Relaxed structures from a DFT study of ZnMe2 adsorbed on bare Ir(111)

They can include metastable forms and reference structures, such as a clean host or a free molecule. Learned potentials proposed many of the starting structures, and made any amorphous part.

A slab (C2H6Ir64Zn), relaxed in r2SCAN+rVV10 with the first 32 atoms held:
73
Lattice="10.8437 0 0 -5.4218 9.3909 0 0 0 28" pbc="T T F"
Ir 0 1.565 5
Ir 2.711 1.565 5
Ir 5.422 1.565 5
Ir 8.133 1.565 5
Ir -1.355 3.913 5
Ir 1.355 3.913 5
Ir 4.066 3.913 5
Ir 6.777 3.913 5
Ir -2.711 6.261 5
Ir 0 6.261 5
Ir 2.711 6.261 5
Ir 5.422 6.261 5
Ir -4.066 8.608 5
Ir -1.355 8.608 5
Ir 1.355 8.608 5
Ir 4.066 8.608 5
Ir 1.355 0.783 7.213
Ir 4.066 0.783 7.213
Ir 6.777 0.783 7.213
Ir 9.488 0.783 7.213
Ir 0 3.13 7.213
Ir 2.711 3.13 7.213
Ir 5.422 3.13 7.213
Ir 8.133 3.13 7.213
Ir -1.355 5.478 7.213
Ir 1.355 5.478 7.213
Ir 4.066 5.478 7.213
Ir 6.777 5.478 7.213
Ir -2.711 7.826 7.213
Ir 0 7.826 7.213
Ir 2.711 7.826 7.213
Ir 5.422 7.826 7.213
Ir -1.351 2.345 9.395
Ir 1.361 2.346 9.396
Ir 4.071 2.34 9.389
Ir 6.784 2.338 9.387
Ir -2.7 4.694 9.39
Ir 0.006 4.708 9.41
Ir 2.712 4.695 9.391
Ir 5.427 4.692 9.388
Ir -4.055 7.04 9.392
Ir -1.335 7.037 9.413
Ir 1.347 7.036 9.41
Ir 4.066 7.039 9.391
Ir -5.417 9.385 9.391
Ir -2.699 9.384 9.393
Ir 0.007 9.381 9.405
Ir 2.711 9.382 9.39
Ir 0.002 1.561 11.564
Ir 2.704 1.566 11.564
Ir 5.425 1.595 11.58
Ir 8.146 1.563 11.566
Ir -1.366 3.898 11.556
Ir 1.373 3.895 11.558
Ir 4.072 3.913 11.561
Ir 6.781 3.911 11.561
Ir -2.724 6.253 11.56
Ir 2.731 6.255 11.56
Ir 5.426 6.258 11.561
Ir -4.066 8.605 11.564
Ir -1.374 8.606 11.584
Ir 1.381 8.602 11.583
Ir 4.072 8.605 11.563
Ir 0.006 6.239 11.682
Zn 5.439 0.089 13.676
C -0.014 6.098 13.792
H -0.033 5.052 14.102
H -0.901 6.601 14.179
H 0.885 6.572 14.189
C 5.417 0.028 15.608
H -0.911 8.915 15.949
H 5.436 1.044 16.004
H 0.868 8.874 15.969

A slab (C2H6Ir64Zn), relaxed in r2SCAN+rVV10 with the first 32 atoms held:
73
Lattice="10.8437 0 0 -5.4218 9.3909 0 0 0 28" pbc="T T F"
Ir 0 1.565 5
Ir 2.711 1.565 5
Ir 5.422 1.565 5
Ir 8.133 1.565 5
Ir -1.355 3.913 5
Ir 1.355 3.913 5
Ir 4.066 3.913 5
Ir 6.777 3.913 5
Ir -2.711 6.261 5
Ir 0 6.261 5
Ir 2.711 6.261 5
Ir 5.422 6.261 5
Ir -4.066 8.608 5
Ir -1.355 8.608 5
Ir 1.355 8.608 5
Ir 4.066 8.608 5
Ir 1.355 0.783 7.213
Ir 4.066 0.783 7.213
Ir 6.777 0.783 7.213
Ir 9.488 0.783 7.213
Ir 0 3.13 7.213
Ir 2.711 3.13 7.213
Ir 5.422 3.13 7.213
Ir 8.133 3.13 7.213
Ir -1.355 5.478 7.213
Ir 1.355 5.478 7.213
Ir 4.066 5.478 7.213
Ir 6.777 5.478 7.213
Ir -2.711 7.826 7.213
Ir 0 7.826 7.213
Ir 2.711 7.826 7.213
Ir 5.422 7.826 7.213
Ir 1.359 2.343 9.383
Ir 4.073 2.34 9.395
Ir 6.784 2.338 9.388
Ir 9.491 2.333 9.396
Ir -2.704 4.689 9.39
Ir 0.006 4.694 9.391
Ir 2.714 4.697 9.394
Ir 5.426 4.693 9.392
Ir -4.063 7.043 9.391
Ir -1.346 7.042 9.387
Ir 4.068 7.045 9.386
Ir 1.363 7.056 9.41
Ir -2.703 9.387 9.394
Ir 0.018 9.382 9.412
Ir 2.708 9.382 9.418
Ir 5.419 9.389 9.397
Ir 0.025 1.575 11.581
Ir 2.713 1.565 11.561
Ir 5.42 1.579 11.56
Ir 8.118 1.583 11.581
Ir -1.352 3.917 11.568
Ir 1.359 3.911 11.562
Ir 4.067 3.911 11.563
Ir 6.78 3.915 11.56
Ir -0.007 6.244 11.555
Ir 2.726 6.247 11.56
Ir -2.708 6.256 11.56
Ir 5.427 6.256 11.562
Ir -4.058 8.601 11.567
Ir -1.371 8.602 11.557
Ir 4.082 8.584 11.583
Ir 1.344 8.596 11.694
Zn 9.556 0.818 13.677
C 1.206 8.534 13.802
H 0.297 8.016 14.11
H 6.607 0.162 14.191
H 2.072 8.003 14.199
C 9.513 0.781 15.608
H -0.427 1.248 16.001
H 8.64 1.329 15.966
H 4.037 9.14 15.958

A slab (C2H6Ir64Zn), relaxed in r2SCAN+rVV10 with the first 32 atoms held:
73
Lattice="10.8437 0 0 -5.4218 9.3909 0 0 0 28" pbc="T T F"
Ir 0 1.565 5
Ir 2.711 1.565 5
Ir 5.422 1.565 5
Ir 8.133 1.565 5
Ir -1.355 3.913 5
Ir 1.355 3.913 5
Ir 4.066 3.913 5
Ir 6.777 3.913 5
Ir -2.711 6.261 5
Ir 0 6.261 5
Ir 2.711 6.261 5
Ir 5.422 6.261 5
Ir -4.066 8.608 5
Ir -1.355 8.608 5
Ir 1.355 8.608 5
Ir 4.066 8.608 5
Ir 1.355 0.783 7.213
Ir 4.066 0.783 7.213
Ir 6.777 0.783 7.213
Ir 9.488 0.783 7.213
Ir 0 3.13 7.213
Ir 2.711 3.13 7.213
Ir 5.422 3.13 7.213
Ir 8.133 3.13 7.213
Ir -1.355 5.478 7.213
Ir 1.355 5.478 7.213
Ir 4.066 5.478 7.213
Ir 6.777 5.478 7.213
Ir -2.711 7.826 7.213
Ir 0 7.826 7.213
Ir 2.711 7.826 7.213
Ir 5.422 7.826 7.213
Ir 0.001 -0.001 9.391
Ir 2.72 0 9.389
Ir 5.433 -0.001 9.405
Ir 8.135 0.012 9.41
Ir 1.359 2.344 9.396
Ir 4.078 2.341 9.394
Ir 6.793 2.333 9.413
Ir 9.48 2.337 9.411
Ir -2.704 4.686 9.39
Ir 0.005 4.693 9.394
Ir 2.718 4.694 9.391
Ir 5.43 4.687 9.392
Ir -4.061 7.04 9.388
Ir -1.344 7.042 9.387
Ir 1.363 7.048 9.39
Ir 4.07 7.045 9.391
Ir 0.024 1.559 11.558
Ir 2.708 1.571 11.564
Ir 5.414 1.582 11.584
Ir -1.347 3.93 11.556
Ir 1.36 3.913 11.564
Ir 4.07 3.914 11.564
Ir 6.777 3.928 11.561
Ir 0.009 6.25 11.566
Ir -2.707 6.259 11.561
Ir 2.716 6.257 11.563
Ir 5.427 6.258 11.561
Ir -4.063 8.604 11.561
Ir -1.38 8.59 11.58
Ir 1.374 8.589 11.583
Ir 4.082 8.594 11.56
Ir 8.155 1.571 11.682
Zn -0.068 9.332 13.676
C 8.267 1.66 13.792
H 9.168 2.192 14.103
H 8.297 0.644 14.189
H 7.391 2.183 14.178
C -0.023 9.382 15.608
H 5.367 1.026 15.949
H -0.884 8.844 16.005
H 0.894 8.912 15.967

A slab (C2H6Ir64Zn), relaxed in r2SCAN+rVV10 with the first 32 atoms held:
73
Lattice="10.8437 0 0 -5.4218 9.3909 0 0 0 28" pbc="T T F"
Ir 0 1.565 5
Ir 2.711 1.565 5
Ir 5.422 1.565 5
Ir 8.133 1.565 5
Ir -1.355 3.913 5
Ir 1.355 3.913 5
Ir 4.066 3.913 5
Ir 6.777 3.913 5
Ir -2.711 6.261 5
Ir 0 6.261 5
Ir 2.711 6.261 5
Ir 5.422 6.261 5
Ir -4.066 8.608 5
Ir -1.355 8.608 5
Ir 1.355 8.608 5
Ir 4.066 8.608 5
Ir 1.355 0.783 7.213
Ir 4.066 0.783 7.213
Ir 6.777 0.783 7.213
Ir 9.488 0.783 7.213
Ir 0 3.13 7.213
Ir 2.711 3.13 7.213
Ir 5.422 3.13 7.213
Ir 8.133 3.13 7.213
Ir -1.355 5.478 7.213
Ir 1.355 5.478 7.213
Ir 4.066 5.478 7.213
Ir 6.777 5.478 7.213
Ir -2.711 7.826 7.213
Ir 0 7.826 7.213
Ir 2.711 7.826 7.213
Ir 5.422 7.826 7.213
Ir 4.069 2.346 9.387
Ir 6.783 2.344 9.388
Ir -1.346 2.351 9.389
Ir 1.362 2.352 9.391
Ir -2.7 4.695 9.391
Ir 0.01 4.708 9.412
Ir 2.712 4.695 9.405
Ir 5.424 4.694 9.387
Ir -4.061 7.038 9.396
Ir -1.34 7.034 9.413
Ir 1.349 7.028 9.411
Ir 4.066 7.035 9.391
Ir -5.418 9.389 9.391
Ir -2.704 9.389 9.396
Ir 0.006 9.382 9.391
Ir 2.713 9.382 9.389
Ir 0.001 1.562 11.564
Ir 2.711 1.557 11.565
Ir 5.428 1.564 11.56
Ir 8.139 1.561 11.562
Ir -1.362 3.9 11.558
Ir 1.345 3.893 11.583
Ir 4.1 3.894 11.583
Ir 6.782 3.908 11.56
Ir -2.731 6.254 11.559
Ir 2.724 6.28 11.583
Ir 5.429 6.264 11.565
Ir -4.066 8.608 11.563
Ir -1.36 8.63 11.559
Ir 1.364 8.62 11.558
Ir 4.07 8.61 11.564
Ir -0.013 6.268 11.681
Zn 2.801 4.641 13.676
C -0.156 6.349 13.789
H -1.055 6.888 14.094
H -0.199 5.332 14.181
H 0.721 6.863 14.186
C 2.713 4.699 15.607
H 1.773 4.261 15.946
H 2.773 5.733 15.947
H 3.546 4.132 16.024

A slab (C2H6Ir64Zn), relaxed in r2SCAN+rVV10 with the first 32 atoms held:
73
Lattice="10.8437 0 0 -5.4218 9.3909 0 0 0 28" pbc="T T F"
Ir 0 1.565 5
Ir 2.711 1.565 5
Ir 5.422 1.565 5
Ir 8.133 1.565 5
Ir -1.355 3.913 5
Ir 1.355 3.913 5
Ir 4.066 3.913 5
Ir 6.777 3.913 5
Ir -2.711 6.261 5
Ir 0 6.261 5
Ir 2.711 6.261 5
Ir 5.422 6.261 5
Ir -4.066 8.608 5
Ir -1.355 8.608 5
Ir 1.355 8.608 5
Ir 4.066 8.608 5
Ir 1.355 0.783 7.213
Ir 4.066 0.783 7.213
Ir 6.777 0.783 7.213
Ir 9.488 0.783 7.213
Ir 0 3.13 7.213
Ir 2.711 3.13 7.213
Ir 5.422 3.13 7.213
Ir 8.133 3.13 7.213
Ir -1.355 5.478 7.213
Ir 1.355 5.478 7.213
Ir 4.066 5.478 7.213
Ir 6.777 5.478 7.213
Ir -2.711 7.826 7.213
Ir 0 7.826 7.213
Ir 2.711 7.826 7.213
Ir 5.422 7.826 7.213
Ir -1.349 2.346 9.391
Ir 1.358 2.349 9.394
Ir 4.071 2.345 9.392
Ir 6.784 2.341 9.391
Ir -2.701 4.694 9.387
Ir 0.007 4.708 9.41
Ir 2.712 4.698 9.386
Ir 5.425 4.695 9.391
Ir -4.059 7.04 9.394
Ir -1.337 7.034 9.412
Ir 1.353 7.034 9.418
Ir 4.063 7.041 9.397
Ir -5.418 9.386 9.383
Ir -2.704 9.383 9.395
Ir 0.006 9.381 9.388
Ir 2.714 9.376 9.396
Ir 0.004 1.563 11.562
Ir 2.711 1.564 11.563
Ir 5.424 1.567 11.56
Ir 8.136 1.569 11.568
Ir -1.362 3.897 11.555
Ir 1.37 3.899 11.56
Ir 4.071 3.909 11.562
Ir 6.78 3.908 11.559
Ir 2.726 6.236 11.584
Ir -2.727 6.254 11.557
Ir 5.43 6.253 11.567
Ir -4.064 8.608 11.561
Ir -1.357 8.622 11.56
Ir 1.341 8.626 11.581
Ir 4.091 8.618 11.581
Ir -0.011 6.248 11.694
Zn 2.778 7.862 13.677
C -0.153 6.187 13.802
H -1.064 5.67 14.109
H 0.712 5.655 14.2
H -0.172 7.206 14.19
C 2.725 7.831 15.608
H 2.67 6.8 15.96
H 3.625 8.301 16.005
H 1.849 8.378 15.959

A slab (C2H6Ir64Zn), relaxed in rev-vdW-DF2 with the first 32 atoms held:
73
Lattice="10.9141 0 0 -5.4571 9.4519 0 0 0 28.182" pbc="T T F"
Ir 0 1.575 5.033
Ir 2.729 1.575 5.033
Ir 5.457 1.575 5.033
Ir 8.186 1.575 5.033
Ir -1.364 3.938 5.033
Ir 1.364 3.938 5.033
Ir 4.092 3.938 5.033
Ir 6.821 3.938 5.033
Ir -2.729 6.302 5.033
Ir 0 6.302 5.033
Ir 2.729 6.302 5.033
Ir 5.457 6.302 5.033
Ir -4.092 8.664 5.033
Ir -1.364 8.664 5.033
Ir 1.364 8.664 5.033
Ir 4.092 8.664 5.033
Ir 1.364 0.788 7.26
Ir 4.092 0.788 7.26
Ir 6.821 0.788 7.26
Ir 9.55 0.788 7.26
Ir 0 3.15 7.26
Ir 2.729 3.15 7.26
Ir 5.457 3.15 7.26
Ir 8.186 3.15 7.26
Ir -1.364 5.514 7.26
Ir 1.364 5.514 7.26
Ir 4.092 5.514 7.26
Ir 6.821 5.514 7.26
Ir -2.729 7.877 7.26
Ir 0 7.877 7.26
Ir 2.729 7.877 7.26
Ir 5.457 7.877 7.26
Ir -2.72 4.725 9.448
Ir 2.729 4.729 9.449
Ir -5.454 9.447 9.444
Ir 0.006 9.443 9.45
Ir -1.358 2.361 9.451
Ir 1.367 2.364 9.454
Ir 4.097 2.361 9.452
Ir 6.828 2.357 9.451
Ir 0.006 4.739 9.472
Ir 5.46 4.726 9.451
Ir -4.086 7.086 9.454
Ir -1.347 7.08 9.473
Ir 1.36 7.08 9.479
Ir 4.09 7.087 9.457
Ir -2.722 9.444 9.455
Ir 2.731 9.438 9.457
Ir 0.003 1.574 11.637
Ir 2.728 1.574 11.639
Ir 5.458 1.578 11.636
Ir 8.188 1.58 11.643
Ir -1.372 3.922 11.63
Ir 1.378 3.925 11.635
Ir 4.097 3.934 11.637
Ir 6.822 3.934 11.635
Ir -2.747 6.295 11.632
Ir 5.465 6.295 11.642
Ir -4.092 8.665 11.636
Ir -1.368 8.679 11.636
Ir 2.742 6.279 11.659
Ir 1.35 8.682 11.656
Ir 4.116 8.674 11.654
Ir -0.013 6.289 11.769
Zn 2.814 7.93 13.791
C -0.165 6.229 13.887
H -1.081 5.705 14.192
H 0.708 5.695 14.287
H -0.19 7.256 14.275
C 2.744 7.912 15.739
H 2.707 6.872 16.093
H 1.846 8.447 16.076
H 3.64 8.405 16.138

A slab (C2H6Ir64Zn), relaxed in vdW-DF2 with the first 32 atoms held:
73
Lattice="11.2731 0 0 -5.6365 9.7628 0 0 0 29.1088" pbc="T T F"
Ir 0 1.627 5.198
Ir 2.818 1.627 5.198
Ir 5.637 1.627 5.198
Ir 8.455 1.627 5.198
Ir -1.409 4.068 5.198
Ir 1.409 4.068 5.198
Ir 4.227 4.068 5.198
Ir 7.045 4.068 5.198
Ir -2.818 6.509 5.198
Ir 0 6.509 5.198
Ir 2.818 6.509 5.198
Ir 5.637 6.509 5.198
Ir -4.227 8.949 5.198
Ir -1.409 8.949 5.198
Ir 1.409 8.949 5.198
Ir 4.227 8.949 5.198
Ir 1.409 0.814 7.499
Ir 4.227 0.814 7.499
Ir 7.045 0.814 7.499
Ir 9.864 0.814 7.499
Ir 0 3.254 7.499
Ir 2.818 3.254 7.499
Ir 5.637 3.254 7.499
Ir 8.455 3.254 7.499
Ir -1.409 5.695 7.499
Ir 1.409 5.695 7.499
Ir 4.227 5.695 7.499
Ir 7.045 5.695 7.499
Ir -2.818 8.136 7.499
Ir 0 8.136 7.499
Ir 2.818 8.136 7.499
Ir 5.637 8.136 7.499
Ir 5.637 9.76 9.748
Ir -1.405 2.442 9.756
Ir 1.407 2.445 9.761
Ir 4.228 2.44 9.757
Ir 7.049 2.435 9.756
Ir -2.81 4.883 9.753
Ir 0.004 4.902 9.781
Ir 2.814 4.889 9.755
Ir 5.635 4.883 9.756
Ir -4.222 7.321 9.759
Ir -1.39 7.313 9.781
Ir 1.398 7.312 9.79
Ir 4.218 7.324 9.766
Ir 2.817 9.747 9.766
Ir -2.815 9.755 9.762
Ir 0.005 9.752 9.756
Ir 0 1.626 12.017
Ir 2.816 1.626 12.02
Ir 5.636 1.632 12.017
Ir 8.456 1.635 12.025
Ir -1.421 4.052 12.009
Ir 1.422 4.055 12.016
Ir 4.23 4.064 12.018
Ir 7.043 4.064 12.015
Ir -2.84 6.503 12.011
Ir 2.83 6.482 12.044
Ir 5.645 6.5 12.022
Ir -4.231 8.951 12.017
Ir -1.414 8.964 12.016
Ir 1.386 8.971 12.042
Ir 4.253 8.962 12.046
Ir -0.021 6.493 12.222
Zn 2.96 8.229 14.248
C -0.148 6.439 14.384
H -1.063 5.931 14.683
H 0.716 5.898 14.768
H -0.154 7.461 14.762
C 2.825 8.147 16.234
H 2.712 7.107 16.537
H 1.957 8.725 16.552
H 3.732 8.567 16.669
